Relaxed structures from a DFT study of Ca on Zn's site in Zn2SnO4 (P4122)

They can include metastable forms and reference structures, such as a clean host or a free molecule. Learned potentials proposed many of the starting structures, and made any amorphous part.

A periodic cell (64 O, 16 Sn and 32 Zn atoms), relaxed in DD-RSH-CAM:
112
Lattice="6.133 6.133 -8.6148 6.133 -6.133 -8.6148 -6.133 6.133 -8.6148" pbc="T T T"
Zn 4.737 6.133 -23.691
O 4.54 3.202 -21.642
O 4.552 6.042 -21.585
Zn 6.133 4.738 -21.537
O 7.726 3.202 -21.432
O 2.931 4.54 -19.488
Sn 7.584 3.067 -19.383
O 6.225 4.553 -19.432
O 2.931 1.593 -19.278
O 6.225 1.58 -19.335
O 9.064 1.593 -19.278
O 2.931 7.726 -19.278
Zn 4.585 4.585 -18.306
O 1.581 0.091 -17.278
O 7.714 0.091 -17.278
O 1.593 2.931 -17.334
O 7.726 2.931 -17.334
O 1.581 6.224 -17.278
O 1.593 9.064 -17.334
O 4.552 0.091 -17.181
O 10.685 0.091 -17.181
Zn 6.133 1.395 -17.23
Sn 3.067 1.452 -17.229
Sn 9.2 1.452 -17.229
O 4.552 6.224 -17.181
Sn 3.067 7.585 -17.23
O 4.54 2.931 -17.125
Zn 1.548 4.585 -16.153
O 3.202 1.593 -15.181
O 9.335 1.593 -15.181
O 3.202 7.726 -15.181
Zn 4.737 0 -15.076
O -0.091 1.58 -15.124
O 6.041 1.58 -15.124
Sn -1.451 3.066 -15.076
Sn 4.682 3.066 -15.076
Zn -1.396 6.133 -15.076
Zn 4.737 6.133 -15.076
O -0.092 7.713 -15.124
Sn -1.451 9.199 -15.076
O 3.202 -1.593 -14.971
O 9.335 -1.593 -14.971
O 3.202 4.54 -14.971
O -0.092 4.553 -15.027
O 6.041 4.553 -15.027
O -0.092 10.686 -15.027
Zn 1.548 1.548 -13.999
Zn 7.681 1.548 -13.999
Zn 1.548 7.681 -13.999
O 4.54 -2.931 -13.027
O 4.552 -0.091 -12.971
O -1.593 3.202 -13.027
O 4.54 3.202 -13.027
O -1.581 6.042 -12.971
O 4.552 6.042 -12.971
Sn 3.066 -1.452 -12.922
Sn 9.199 -1.452 -12.922
Zn 6.133 -1.395 -12.922
O 1.581 -0.091 -12.874
O 7.714 -0.091 -12.874
Zn 0 4.738 -12.922
Sn 3.066 4.681 -12.922
Zn 6.133 4.738 -12.922
O 1.581 6.042 -12.874
O 7.726 -2.931 -12.818
O 1.593 3.202 -12.818
O 7.726 3.202 -12.817
Zn -1.548 1.548 -11.846
Zn 4.585 1.548 -11.846
Zn -1.548 7.681 -11.846
O 2.931 -1.593 -10.873
O -3.202 4.54 -10.873
O 2.931 4.54 -10.873
Sn 7.584 -3.066 -10.769
O 6.224 -1.58 -10.817
Zn 1.396 0 -10.768
Zn 7.529 0 -10.768
Sn 1.451 3.067 -10.769
Sn 7.584 3.067 -10.769
O 0.092 4.553 -10.817
O 6.225 4.553 -10.817
Zn 1.396 6.133 -10.768
O 6.225 -4.553 -10.72
O 0.092 1.58 -10.72
O 2.931 1.593 -10.663
O 6.225 1.58 -10.72
Zn 4.585 -1.548 -9.691
Zn -1.548 4.585 -9.691
Zn 4.585 4.585 -9.691
O 1.581 0.091 -8.663
O 1.593 2.931 -8.72
Zn 6.133 -4.738 -8.615
O 4.552 0.091 -8.566
Zn 0 1.395 -8.615
Zn 6.133 1.395 -8.615
Sn 3.067 1.452 -8.615
O 4.54 -3.202 -8.51
O -1.593 2.931 -8.51
O 4.54 2.931 -8.51
Zn 1.548 -1.548 -7.538
Zn -4.585 4.585 -7.538
Zn 1.548 4.585 -7.538
O 3.202 1.593 -6.566
O -0.092 1.58 -6.51
Sn -1.451 3.066 -6.461
O 3.202 -1.593 -6.356
O -0.092 4.553 -6.413
Zn 1.548 1.548 -5.384
Sn 3.066 -1.452 -4.307
O 1.581 -0.091 -4.259
Zn -1.548 1.548 -3.231
Zn 1.396 0 -2.154

A periodic cell (1 Ca, 64 O, 16 Sn and 31 Zn atoms, charge +2), relaxed in DD-RSH-CAM:
112
Lattice="6.133 6.133 -8.6148 6.133 -6.133 -8.6148 -6.133 6.133 -8.6148" pbc="T T T"
O 6.033 4.576 -23.603
O 4.504 3.169 -21.649
O 4.652 6.047 -21.584
O 7.722 3.41 -21.506
Zn 5.994 4.504 -21.509
Sn 3.081 4.694 -21.525
Zn 4.429 7.665 -20.388
O 2.972 4.516 -19.472
O 6.206 4.596 -19.462
O 6.209 1.663 -19.375
Sn 7.596 3.126 -19.435
O 9.043 1.685 -19.336
O 2.936 1.563 -19.241
O 2.896 7.687 -19.23
Zn 4.553 4.557 -18.254
O 7.662 2.995 -17.392
O 7.656 0.132 -17.313
O 10.602 0.11 -17.256
Zn 6.097 1.46 -17.26
Sn 9.138 1.49 -17.283
O 1.611 2.873 -17.288
O 1.613 9.034 -17.295
O 4.567 0.081 -17.176
Sn 3.02 1.351 -17.196
O 1.596 6.184 -17.24
O 4.595 6.202 -17.175
Zn 0.022 7.5 -17.206
Sn 3.074 7.545 -17.192
O 4.436 2.849 -16.977
Zn 1.533 4.537 -16.119
Zn 7.653 4.577 -16.116
Zn 1.557 10.699 -16.114
O -0.326 1.591 -15.33
Zn 10.76 -0.021 -15.193
O 9.222 1.641 -15.243
O 3.241 7.675 -15.156
Zn 4.923 -0.069 -15.127
O 6.044 1.592 -15.108
Zn -1.407 6.154 -15.059
O -0.089 7.732 -15.117
Sn -1.456 9.207 -15.101
O 9.345 -1.564 -14.968
O 3.228 1.193 -14.979
Sn 4.704 3.06 -14.963
O -0.136 4.545 -15.039
O 6.042 4.542 -14.981
Zn 4.743 6.105 -15.046
O 3.197 4.474 -14.925
O 2.371 0.516 -14.043
Zn 7.68 1.56 -13.975
Zn 1.566 7.708 -14.038
Ca 0.603 1.583 -13.414
O -1.581 3.118 -13.079
O 4.567 -2.939 -13.025
Sn 3.201 -1.401 -13.039
O 4.521 3.199 -12.961
O -1.58 6.017 -12.96
Zn 6.216 -1.45 -12.9
O 4.709 -0.125 -12.934
Sn -3.048 4.64 -12.888
Sn 3.071 4.743 -12.88
Zn 0.021 4.807 -12.937
Zn 6.155 4.751 -12.881
O 1.595 6.139 -12.86
O 4.579 6.05 -12.949
O 7.757 -2.932 -12.787
O 7.766 -0.077 -12.845
O 7.736 3.185 -12.776
O 1.554 3.41 -12.738
Zn 4.595 1.532 -11.821
Zn -1.582 7.639 -11.829
O 2.851 -1.399 -11.013
O 0.188 1.543 -11.016
O 6.257 -1.596 -10.788
O -3.18 4.488 -10.848
O 0.065 4.576 -10.772
O 2.93 4.599 -10.831
O 6.232 4.551 -10.802
Zn 1.335 6.176 -10.78
O 6.237 -4.552 -10.709
Sn 7.614 -3.08 -10.729
Zn 7.516 -0.009 -10.738
O 2.903 1.6 -10.663
O 6.221 1.568 -10.677
Sn 1.464 3.139 -10.722
Sn 7.569 3.059 -10.724
Zn 1.368 -0.023 -10.545
Zn 4.59 -1.485 -9.736
Zn -1.552 4.555 -9.657
Zn 4.584 4.599 -9.713
Zn 6.083 -4.765 -8.67
O 1.561 2.913 -8.706
O -4.589 6.165 -8.662
O 4.401 -3.109 -8.607
O 1.571 0.117 -8.598
O 4.545 0.107 -8.568
Sn 3.083 1.474 -8.612
Zn 0.02 1.405 -8.506
O -1.528 2.848 -8.52
O 4.528 2.956 -8.514
Zn 1.573 4.62 -7.571
Sn 4.559 -3.006 -6.572
O 3.213 1.608 -6.565
O -0.051 1.527 -6.455
Sn -1.388 3.004 -6.459
O -2.847 4.424 -6.424
O -0.019 4.491 -6.41
O 3.152 -1.551 -6.333
Zn 1.592 1.527 -5.338
O 1.615 -0.109 -4.22
Zn -1.524 1.558 -3.222
Zn 1.401 -0.012 -2.154

A periodic cell (1 Ca, 64 O, 16 Sn and 31 Zn atoms), relaxed in DD-RSH-CAM:
112
Lattice="6.133 6.133 -8.6148 6.133 -6.133 -8.6148 -6.133 6.133 -8.6148" pbc="T T T"
Zn 4.677 6.119 -23.712
O 4.538 3.206 -21.644
O 4.553 6.045 -21.582
Zn 6.113 4.686 -21.513
O 7.733 3.154 -21.417
Zn 4.572 7.689 -20.456
O 2.926 4.547 -19.486
Sn 7.572 3.056 -19.373
O 6.208 4.534 -19.408
O 2.93 1.598 -19.301
O 6.212 1.575 -19.335
O 9.051 1.58 -19.28
O 2.927 7.734 -19.276
Zn 4.579 4.59 -18.302
O 1.595 0.104 -17.264
O 7.7 0.086 -17.276
Sn 3.102 1.456 -17.27
O 1.614 2.933 -17.332
O 7.705 2.926 -17.33
O 1.578 6.233 -17.278
O 1.593 9.068 -17.334
O 4.57 0.086 -17.207
O 10.659 0.082 -17.203
Zn 6.137 1.395 -17.226
Sn 9.181 1.446 -17.238
O 4.552 6.233 -17.18
Sn 3.066 7.59 -17.227
O 4.562 2.951 -17.147
Zn 1.545 4.597 -16.161
Zn 7.671 4.586 -16.169
Zn 1.549 10.712 -16.155
O 3.327 1.572 -15.254
O -0.239 1.568 -15.236
O 9.28 1.607 -15.194
O 3.207 7.726 -15.181
Zn 4.746 0.011 -15.079
O 6.064 1.592 -15.123
Sn 4.709 3.082 -15.092
Zn -1.391 6.137 -15.078
Zn 4.732 6.145 -15.074
O -0.092 7.715 -15.127
Sn -1.45 9.202 -15.079
O 6.035 -1.569 -15.018
O 9.332 -1.587 -14.966
O -0.102 4.536 -15.04
O 3.192 4.527 -14.962
O 6.045 4.576 -15.026
O -0.095 10.693 -15.028
O 3.193 -1.601 -14.95
Ca 1.53 1.537 -14
Zn 7.674 1.555 -13.993
Zn 1.548 7.681 -14.001
O 4.557 -2.946 -13.021
O 4.529 -0.094 -12.956
O -1.608 3.199 -13.045
O 4.52 3.199 -13.033
O -1.577 6.041 -12.978
O 4.568 6.053 -12.97
Sn 3.077 -1.504 -12.886
Zn 6.13 -1.383 -12.917
Sn 9.196 -1.443 -12.916
O 7.709 -0.085 -12.867
Sn 3.074 4.715 -12.902
Zn 6.138 4.742 -12.92
Zn 0.004 4.752 -12.918
O 1.585 6.07 -12.872
O 7.726 -2.924 -12.815
O 1.562 -0.23 -12.76
O 7.72 3.214 -12.814
O 1.565 3.333 -12.741
Zn -1.541 7.68 -11.855
Zn 4.589 1.552 -11.836
Zn 4.579 7.679 -11.828
O -3.205 4.544 -10.874
Sn 7.582 -3.059 -10.765
O 2.944 -1.637 -10.843
O 6.225 -1.574 -10.814
Zn 7.529 0.005 -10.766
Sn 7.582 3.073 -10.768
O 0.079 4.578 -10.789
O 2.944 4.569 -10.848
O 6.226 4.56 -10.815
Zn 1.388 6.144 -10.771
O 6.225 -4.55 -10.712
Zn 1.379 -0.017 -10.741
O 0.097 1.601 -10.73
O 2.925 1.621 -10.662
O 6.225 1.585 -10.717
Sn 1.448 3.109 -10.726
Zn 4.581 -1.545 -9.69
Zn -1.553 4.587 -9.69
Zn 4.583 4.585 -9.693
O 1.576 0.1 -8.668
O 1.591 2.937 -8.694
Zn 6.108 -4.748 -8.64
O 4.552 0.098 -8.566
Zn -0.005 1.405 -8.615
Zn 6.13 1.402 -8.615
Sn 3.067 1.455 -8.615
O 4.488 -3.182 -8.537
O -1.596 2.935 -8.507
O 4.54 2.933 -8.51
Zn 1.54 4.599 -7.528
O 3.202 1.601 -6.565
Sn 4.62 -3.048 -6.494
O -0.09 1.588 -6.511
Sn -1.452 3.072 -6.46
O 3.179 -1.569 -6.361
Zn 1.547 1.554 -5.382
Sn 3.066 -1.445 -4.306
O 1.582 -0.083 -4.254
Zn 1.399 0.003 -2.15

A periodic cell (1 Ca, 64 O, 16 Sn and 31 Zn atoms, charge +1, net moment 1 μB), relaxed in DD-RSH-CAM:
112
Lattice="6.133 6.133 -8.6148 6.133 -6.133 -8.6148 -6.133 6.133 -8.6148" pbc="T T T"
Zn 4.664 6.121 -23.704
O 6.065 4.571 -23.583
O 4.514 3.186 -21.638
O 4.563 6.023 -21.569
Zn 6.017 4.587 -21.471
O 7.715 3.218 -21.424
Zn 4.572 7.685 -20.456
O 2.919 4.547 -19.487
Sn 7.571 3.054 -19.367
O 6.215 4.557 -19.433
O 2.925 1.597 -19.305
O 6.214 1.584 -19.348
O 9.057 1.61 -19.295
O 2.93 7.732 -19.275
Zn 4.561 4.592 -18.296
O 1.6 0.101 -17.252
O 7.702 0.091 -17.29
Sn 3.112 1.45 -17.284
O 1.617 2.929 -17.32
O 7.704 2.941 -17.337
O 1.578 6.236 -17.281
O 1.595 9.069 -17.33
O 4.58 0.082 -17.212
O 10.652 0.082 -17.204
Zn 6.14 1.396 -17.226
Sn 9.181 1.452 -17.246
O 4.572 2.951 -17.155
O 4.555 6.232 -17.18
Zn 0.002 7.542 -17.23
Sn 3.067 7.59 -17.229
Zn 1.545 4.611 -16.17
Zn 7.671 4.576 -16.133
O -0.267 1.568 -15.256
O 3.351 1.557 -15.269
O 9.275 1.607 -15.201
O 3.212 7.728 -15.178
Zn 4.757 0.007 -15.088
O 6.07 1.588 -15.128
Sn 4.717 3.078 -15.094
Zn -1.387 6.138 -15.07
Zn 4.734 6.142 -15.074
O -0.091 7.725 -15.124
Sn -1.451 9.208 -15.082
O 6.038 -1.572 -15.017
O 9.339 -1.582 -14.967
O -0.095 4.525 -15.038
O 3.183 4.508 -14.957
O 6.041 4.575 -15.016
O 3.198 -1.616 -14.933
Ca 1.529 1.712 -14.13
Zn 7.674 1.564 -13.995
Zn 1.551 7.681 -14.01
O 4.585 -2.984 -13.019
O -1.608 3.189 -13.049
O 4.511 3.19 -13.034
O -1.574 6.034 -12.978
O 4.575 6.044 -12.972
Sn 3.145 -1.567 -12.891
Zn 6.151 -1.383 -12.923
Sn 9.174 -1.443 -12.92
O 1.581 -0.167 -12.883
O 4.515 -0.106 -12.948
O 7.707 -0.075 -12.867
Sn -3.067 4.681 -12.911
Sn 3.077 4.719 -12.896
Zn 6.147 4.736 -12.916
Zn 0.002 4.759 -12.912
O 1.591 6.085 -12.866
O 7.716 -2.922 -12.81
O 7.717 3.212 -12.814
O 1.558 3.348 -12.738
Zn 4.591 1.557 -11.835
Zn 4.602 7.644 -11.818
Zn -1.554 7.657 -11.85
O 2.894 -1.558 -10.873
O -3.205 4.542 -10.866
Sn 7.574 -3.06 -10.755
O 6.213 -1.574 -10.815
Zn 7.522 0.009 -10.763
Sn 7.581 3.072 -10.767
O 0.081 4.566 -10.788
O 2.942 4.557 -10.845
O 6.227 4.561 -10.813
Zn 1.385 6.138 -10.769
O 6.231 -4.558 -10.702
O 0.116 1.563 -10.743
O 2.897 1.57 -10.673
O 6.219 1.586 -10.716
Sn 1.446 3.095 -10.732
Zn 1.361 -0.041 -10.596
Zn 4.581 -1.528 -9.683
Zn -1.552 4.586 -9.695
Zn 4.584 4.591 -9.7
O 1.596 2.933 -8.699
Zn 6.106 -4.762 -8.649
O 1.577 0.105 -8.61
O 4.553 0.105 -8.562
Zn -0.009 1.416 -8.593
Sn 3.073 1.463 -8.604
O 4.472 -3.165 -8.546
O -1.586 2.93 -8.515
O 4.544 2.941 -8.509
Zn -4.578 4.577 -7.541
Zn 1.545 4.606 -7.536
O 3.21 1.607 -6.559
Sn 4.601 -3.037 -6.501
O -0.081 1.582 -6.508
Sn -1.434 3.061 -6.475
O 3.177 -1.561 -6.352
Zn 1.554 1.548 -5.375
O 1.588 -0.084 -4.251
Zn 1.405 -0.004 -2.149

A periodic cell (1 Ca, 64 O, 16 Sn and 31 Zn atoms, charge +1, net moment 1 μB), relaxed in HSE06:
112
Lattice="6.133 6.133 -8.6148 6.133 -6.133 -8.6148 -6.133 6.133 -8.6148" pbc="T T T"
Zn 4.67 6.146 -23.699
O 6.075 4.58 -23.58
O 4.615 3.258 -21.614
O 4.57 6.063 -21.578
Zn 6.096 4.63 -21.509
O 7.721 3.135 -21.425
O 6.185 4.536 -19.455
O 2.923 4.566 -19.479
Sn 7.579 3.037 -19.367
O 2.938 1.599 -19.319
O 6.202 1.567 -19.329
O 9.064 1.571 -19.289
O 2.924 7.728 -19.288
Zn 4.553 4.589 -18.3
O 1.589 0.087 -17.261
O 7.701 0.07 -17.277
Sn 3.103 1.452 -17.274
O 1.61 2.936 -17.328
O 7.696 2.93 -17.322
O 1.57 6.217 -17.279
O 1.583 9.073 -17.318
O 4.574 0.07 -17.205
O 10.673 0.061 -17.185
Zn 6.139 1.38 -17.215
Sn 9.189 1.437 -17.235
O 4.575 2.955 -17.165
O 4.562 6.215 -17.186
Sn 3.065 7.58 -17.231
Zn 1.553 4.589 -16.161
Zn 7.679 4.576 -16.154
O -0.22 1.57 -15.236
O 3.323 1.565 -15.248
O 9.282 1.602 -15.18
O 3.213 7.719 -15.175
Zn 4.747 0.012 -15.085
O 6.072 1.583 -15.123
Sn -1.503 3.096 -15.114
Sn 4.713 3.085 -15.094
Zn -1.372 6.138 -15.079
Zn 4.749 6.142 -15.076
O -0.079 7.727 -15.128
Sn -1.451 9.203 -15.094
O 3.187 -1.601 -14.952
O 6.049 -1.557 -15.007
O 9.348 -1.575 -14.968
O -0.083 4.549 -15.04
O 3.192 4.534 -14.976
O 6.063 4.581 -15.023
Ca 1.533 1.528 -13.995
Zn 7.672 1.584 -13.996
Zn 1.56 7.661 -14.016
O 4.578 -2.958 -13.007
O 4.478 -0.076 -12.95
O -1.599 3.204 -13.037
O 4.525 3.194 -13.024
O -1.568 6.069 -12.982
O 4.575 6.064 -12.975
Sn 3.083 -1.546 -12.89
Zn 6.12 -1.364 -12.92
Sn 9.182 -1.398 -12.912
O 7.684 -0.051 -12.87
Sn -3.066 4.702 -12.918
Sn 3.075 4.718 -12.906
Zn 0.004 4.758 -12.921
Zn 6.141 4.75 -12.922
O 1.579 6.082 -12.868
O 7.75 -2.915 -12.831
O 1.465 -0.301 -12.773
O 7.711 3.221 -12.826
O 1.556 3.325 -12.754
Zn -1.564 1.578 -11.836
Zn 4.584 1.571 -11.832
Zn -1.536 7.663 -11.833
Zn 4.586 7.664 -11.826
O -3.205 4.557 -10.861
Sn 7.572 -3.055 -10.768
O 2.926 -1.613 -10.841
O 6.201 -1.564 -10.833
Zn 7.506 0.013 -10.758
Sn 7.574 3.079 -10.769
O 0.059 4.582 -10.793
O 2.943 4.568 -10.84
O 6.211 4.571 -10.817
Zn 1.377 6.134 -10.769
O 6.216 -4.555 -10.712
Zn 1.387 -0.014 -10.709
O 0.088 1.584 -10.736
O 2.907 1.585 -10.684
O 6.203 1.586 -10.714
Sn 1.436 3.11 -10.729
Zn 4.578 -1.546 -9.69
Zn -1.562 4.583 -9.692
Zn 4.58 4.592 -9.706
O 1.569 0.077 -8.664
O 1.587 2.936 -8.684
Zn 6.113 -4.758 -8.643
O 4.494 -3.177 -8.551
O 4.556 0.089 -8.566
Zn -0.008 1.399 -8.619
Sn 3.065 1.449 -8.613
Zn 6.133 1.393 -8.618
O -1.584 2.935 -8.518
O 4.548 2.946 -8.521
Zn -4.551 4.577 -7.552
Zn 1.543 4.596 -7.529
O -0.067 1.582 -6.518
O 3.203 1.608 -6.547
Sn -1.436 3.069 -6.463
O 3.183 -1.55 -6.369
Zn 1.547 1.556 -5.379
O 1.578 -0.061 -4.252
Zn 1.392 0.003 -2.154
